Relaxed crystal structures

PbEu3Se4 (Pmmm), relaxed in r2SCAN+rVV10:
{"group": "Pmmm", "cell": {"a": 4.319, "b": 6.11, "c": 8.661}, "sites": [["Pb", "1a", 0, 0, 0], ["Eu", "1c", 0, 0, 0.5], ["Eu", "2t", 0.5, 0.5, 0.2498], ["Se", "1e", 0, 0.5, 0], ["Se", "1g", 0, 0.5, 0.5], ["Se", "2s", 0.5, 0, 0.2549]]}

Eu2SiSe4 (P21/m), relaxed in r2SCAN+rVV10:
{"group": "P2_1/m", "cell": {"a": 6.819, "b": 6.859, "c": 8.311, "beta": 107.92}, "sites": [["Eu", "2e", 0.7261, 0.25, 0.0552], ["Eu", "2e", 0.7615, 0.25, 0.5663], ["Si", "2e", 0.2758, 0.25, 0.1984], ["Se", "2e", 0.1006, 0.25, 0.9189], ["Se", "2e", 0.0867, 0.25, 0.3806], ["Se", "4f", 0.4979, 0.9955, 0.2586]]}

Eu2SiO4 (P21/m), relaxed in r2SCAN+rVV10:
{"group": "P2_1/m", "cell": {"a": 5.514, "b": 5.597, "c": 6.876, "beta": 109.73}, "sites": [["Eu", "2e", 0.6869, 0.25, 0.0288], ["Eu", "2e", 0.8064, 0.25, 0.5748], ["Si", "2e", 0.2665, 0.25, 0.2096], ["O", "2e", 0.1134, 0.25, 0.9592], ["O", "2e", 0.0691, 0.25, 0.3409], ["O", "4f", 0.4598, 0.0198, 0.2671]]}

EuPO2N (Cmc21), relaxed in r2SCAN+rVV10:
{"group": "Cmc2_1", "cell": {"a": 5.143, "b": 11.454, "c": 4.56}, "sites": [["Eu", "4a", 0, 0.655, 0.92], ["P", "4a", 0, 0.0734, 0.3488], ["N", "4a", 0, 0.0549, -0.0042], ["O", "8b", 0.2411, 0.1486, 0.4248]]}

Eu3(PO4)2 (P-3m1), relaxed in r2SCAN+rVV10:
{"group": "P-3m1", "cell": {"a": 5.367, "c": 6.934}, "sites": [["Eu", "1a", 0, 0, 0], ["Eu", "2d", "1/3", "2/3", 0.6401], ["P", "2d", "1/3", "2/3", 0.2035], ["O", "2d", "1/3", "2/3", 0.9833], ["O", "6i", 0.1794, 0.8206, 0.2875]]}

Eu3(PO4)2 (P-3), relaxed in r2SCAN+rVV10:
{"group": "P-3", "cell": {"a": 5.987, "c": 6.878}, "sites": [["Eu", "1a", 0, 0, 0], ["Eu", "2d", "1/3", "2/3", 0.807], ["P", "2d", "1/3", "2/3", 0.2534], ["O", "2d", "1/3", "2/3", 0.4713], ["O", "6g", 0.2934, 0.409, 0.1654]]}
